Relaxed structures: Fm-3m SrO(100) on Fm-3m CaS(100)

5 cells of SrO(100) on 4 of CaS(100), with [031] along [011]; the film is strained by −1.3% and −1.3% in the plane and +0.9% along its normal. The learned potential PET-MAD placed the film on the substrate, for up to three pairs of terminations. DFT then relaxed up to 6 Å on each side of the interface, with the rest of the substrate held and the rest of the film rigid, and the same atoms of each slab alone.

The interface (28 Ca, 35 O, 28 S and 35 Sr atoms), relaxed in r2SCAN+rVV10:
126
Lattice="8.0386 0 0 0 8.0386 0 0 0 50.4" pbc="T T F"
S 2.013 2.008 7.283
S 6.032 2.008 7.283
S 2.013 6.027 7.283
S 6.032 6.027 7.283
Ca 0.003 4.017 7.364
Ca 4.023 4.017 7.364
Ca 0.003 8.036 7.364
Ca 4.023 8.036 7.364
Ca 2.012 2.009 10.123
Ca 6.031 2.009 10.123
Ca 2.012 6.028 10.123
Ca 6.031 6.028 10.123
S 0 -0.001 10.157
S 4.02 -0.001 10.157
S 0 4.019 10.157
S 4.02 4.019 10.157
Ca 0 0 12.98
Ca 4.019 0 12.98
S 2.01 2.01 12.98
S 6.029 2.01 12.98
Ca 0 4.019 12.98
Ca 4.019 4.019 12.98
S 2.01 6.029 12.98
S 6.029 6.029 12.98
S 0 0 15.822
S 4.019 0 15.822
Ca 2.01 2.01 15.822
Ca 6.029 2.01 15.822
S 0 4.019 15.822
S 4.019 4.019 15.822
Ca 2.01 6.029 15.822
Ca 6.029 6.029 15.822
Ca 0 0 18.664
Ca 4.019 0 18.664
S 2.01 2.01 18.664
S 6.029 2.01 18.664
Ca 0 4.019 18.664
Ca 4.019 4.019 18.664
S 2.01 6.029 18.664
S 6.029 6.029 18.664
S 0.001 0 21.533
S 4.02 0 21.485
Ca 1.978 1.986 21.513
Ca 6.053 1.977 21.514
S 0.001 4.019 21.485
S 4.02 4.019 21.453
Ca 1.988 6.061 21.513
Ca 6.063 6.052 21.514
Ca 4.021 4.02 24.131
Ca 4.021 0.001 24.214
Ca 0 4.017 24.214
S 5.977 1.989 24.391
S 1.992 2.063 24.39
S 2.066 6.048 24.391
S 6.051 5.975 24.392
Ca 0.005 8.036 24.74
O 0.013 8.033 27.047
Sr 5.642 0.872 27.526
Sr 0.896 2.406 27.524
Sr 7.176 5.621 27.527
Sr 2.427 7.152 27.525
O 3.279 1.565 27.719
O 6.484 3.256 27.72
Sr 4.037 4.012 27.672
O 1.591 4.769 27.721
O 4.792 6.458 27.723
O 5.692 0.803 30.137
O 0.827 2.357 30.138
O 4.037 4.012 30.148
O 7.246 5.668 30.137
O 2.38 7.222 30.137
Sr 3.243 1.578 30.158
Sr 6.471 3.219 30.158
Sr 1.602 4.805 30.159
Sr 4.829 6.447 30.159
Sr 0.017 8.032 30.189
Sr 5.644 0.797 32.746
O 3.232 1.601 32.746
Sr 0.821 2.405 32.746
O 6.448 3.208 32.746
Sr 4.036 4.012 32.746
O 1.625 4.816 32.746
Sr 7.252 5.62 32.746
O 4.84 6.424 32.746
Sr 2.429 7.228 32.746
O 0.017 8.032 32.746
O 5.644 0.797 35.343
Sr 3.232 1.601 35.343
O 0.821 2.405 35.343
Sr 6.448 3.208 35.343
O 4.036 4.012 35.343
Sr 1.625 4.816 35.343
O 7.252 5.62 35.343
Sr 4.84 6.424 35.343
O 2.429 7.228 35.343
Sr 0.017 8.032 35.343
Sr 5.644 0.797 37.941
O 3.232 1.601 37.941
Sr 0.821 2.405 37.941
O 6.448 3.208 37.941
Sr 4.036 4.012 37.941
O 1.625 4.816 37.941
Sr 7.252 5.62 37.941
O 4.84 6.424 37.941
Sr 2.429 7.228 37.941
O 0.017 8.032 37.941
O 5.642 0.797 40.534
Sr 3.232 1.601 40.538
O 0.819 2.404 40.534
Sr 6.448 3.208 40.538
O 4.034 4.012 40.534
Sr 1.625 4.816 40.538
O 7.25 5.62 40.534
Sr 4.84 6.424 40.538
O 2.427 7.228 40.534
Sr 0.017 8.031 40.538
O 3.231 1.595 43.033
O 6.447 3.203 43.033
O 1.623 4.811 43.033
O 4.839 6.418 43.033
O 0.016 8.026 43.033
Sr 5.643 0.794 43.109
Sr 0.82 2.402 43.109
Sr 4.035 4.01 43.109
Sr 7.251 5.617 43.109
Sr 2.428 7.225 43.109

The strained slab of Fm-3m SrO(100) alone (35 O and 35 Sr atoms), relaxed in r2SCAN+rVV10:
70
Lattice="8.0386 0 0 0 8.0386 0 0 0 28.8" pbc="T T F"
Sr 5.648 0.796 6.652
O 3.237 1.599 6.714
Sr 0.825 2.404 6.652
O 6.452 3.207 6.714
Sr 4.04 4.011 6.652
O 1.629 4.814 6.714
Sr 7.256 5.619 6.652
O 4.844 6.422 6.714
Sr 2.433 7.227 6.652
O 0.021 8.03 6.714
O 5.648 0.796 9.191
Sr 3.237 1.6 9.217
O 0.825 2.404 9.191
Sr 6.452 3.208 9.217
O 4.04 4.012 9.191
Sr 1.629 4.816 9.217
O 7.256 5.62 9.191
Sr 4.844 6.423 9.217
O 2.433 7.227 9.191
Sr 0.021 8.031 9.217
Sr 5.649 0.797 11.803
O 3.237 1.601 11.803
Sr 0.826 2.405 11.803
O 6.453 3.209 11.803
Sr 4.041 4.013 11.803
O 1.63 4.817 11.803
Sr 7.257 5.621 11.803
O 4.845 6.424 11.803
Sr 2.434 7.228 11.803
O 0.022 8.032 11.803
O 5.649 0.797 14.4
Sr 3.237 1.601 14.4
O 0.826 2.405 14.4
Sr 6.453 3.209 14.4
O 4.041 4.013 14.4
Sr 1.63 4.817 14.4
O 7.257 5.621 14.4
Sr 4.845 6.424 14.4
O 2.434 7.228 14.4
Sr 0.022 8.032 14.4
Sr 5.649 0.797 16.997
O 3.237 1.601 16.997
Sr 0.826 2.405 16.997
O 6.453 3.209 16.997
Sr 4.041 4.013 16.997
O 1.63 4.817 16.997
Sr 7.257 5.621 16.997
O 4.845 6.424 16.997
Sr 2.434 7.228 16.997
O 0.022 8.032 16.997
O 5.647 0.797 19.591
Sr 3.237 1.601 19.594
O 0.824 2.405 19.591
Sr 6.452 3.209 19.594
O 4.039 4.013 19.591
Sr 1.629 4.817 19.594
O 7.255 5.62 19.591
Sr 4.845 6.424 19.594
O 2.432 7.228 19.591
Sr 0.022 8.032 19.594
O 3.236 1.596 22.089
O 6.452 3.204 22.089
O 1.628 4.811 22.089
O 4.844 6.419 22.089
O 0.021 8.027 22.089
Sr 5.648 0.795 22.166
Sr 0.825 2.403 22.166
Sr 4.04 4.01 22.166
Sr 7.256 5.618 22.166
Sr 2.433 7.226 22.166
